Relaxed point defects in Hf3Y2N6 (C2/m)

Each is one defect in a periodic cell, named by the atoms that it adds and removes. Nearby atoms may have rearranged, and its site needn't be the most stable one. Unless it was free, the lattice is the bulk crystal's, which may come from another functional.

One N vacancy (Hf24N47Y16), relaxed in r2SCAN:
87
Lattice="3.8919 0 -10.5332 -5.8529 -9.7277 -0.0027 0 19.4553 0" pbc="T T T"
Hf 0.957 -3.247 -10.528
Hf -1.968 -1.649 -10.514
Hf -1.946 1.622 -10.512
Hf 3.846 17.741 -10.484
N 2.069 -1.773 -9.25
N 2.083 7.979 -9.26
N -0.838 -3.157 -9.195
N -1.278 -0.008 -9.203
N 2.092 1.723 -9.188
N -0.848 3.168 -9.231
N 1.653 4.862 -9.22
N -0.868 6.544 -9.24
N -1.295 9.706 -9.183
N 2.093 11.449 -9.233
N 1.599 14.548 -9.201
Hf -0.062 4.869 -8.011
Y 0.063 8.198 -7.967
Y -2.918 -3.331 -7.901
Y 0.053 -1.497 -7.934
Y 0.034 1.534 -7.916
Y -2.911 6.412 -7.883
Y 0.052 11.263 -7.945
Y 2.919 13.061 -7.901
Hf -2.86 0.023 -7.799
Y 2.818 3.359 -7.794
Hf -2.835 9.777 -7.751
Hf 0.067 14.731 -7.752
N -1.659 -4.868 -6.597
N 1.278 -0.006 -6.56
N -2.087 1.694 -6.57
N 0.844 3.138 -6.553
N -1.635 4.87 -6.61
N 0.843 6.611 -6.561
N 1.253 9.755 -6.617
N -2.056 11.426 -6.577
N 0.822 12.89 -6.575
N 0.839 16.289 -6.571
N -2.088 -1.682 -6.549
N -2.083 8.024 -6.539
Hf -0.951 3.232 -5.289
Hf -0.934 6.545 -5.316
Hf 1.92 8.081 -5.257
Hf -0.972 12.92 -5.284
Hf -1.004 -3.152 -5.237
Hf 1.88 1.659 -5.188
Hf -3.925 8.088 -5.218
Hf 1.926 11.405 -5.245
N -2.811 -6.569 -3.97
N -2.81 -3.169 -3.974
N 0.117 -1.745 -3.976
N 0.121 1.751 -3.976
N -2.813 3.172 -3.988
N -2.811 6.55 -3.964
N 0.133 8.012 -3.97
N 0.128 11.447 -3.973
N -3.241 0.007 -3.948
N -0.308 4.86 -3.945
N -3.244 9.715 -3.919
N -0.323 14.592 -3.939
Hf -2.041 -4.868 -2.753
Hf -2.049 4.914 -2.783
Y -1.935 1.529 -2.693
Y -1.917 8.197 -2.657
Y -1.94 11.244 -2.65
Y -1.97 -1.533 -2.602
Hf -4.85 0.002 -2.587
Y 0.929 6.384 -2.614
Y 0.931 13.06 -2.599
Y 0.906 16.11 -2.584
Y 0.901 3.317 -2.533
Hf -4.806 9.687 -2.496
N -3.602 -4.891 -1.321
N -4.042 -1.717 -1.302
N -0.697 -0.023 -1.311
N -4.033 1.694 -1.302
N -1.106 3.056 -1.253
N -3.592 4.849 -1.342
N -1.117 6.571 -1.318
N -4.03 8.028 -1.301
N -0.67 9.717 -1.315
N -4.039 11.398 -1.266
N -1.112 12.847 -1.289
N -1.12 16.304 -1.288
Hf -2.8 12.935 -0.065
Hf -0.118 1.529 -0.009
Hf -2.888 3.208 -0.035
Hf -2.874 6.506 -0.043
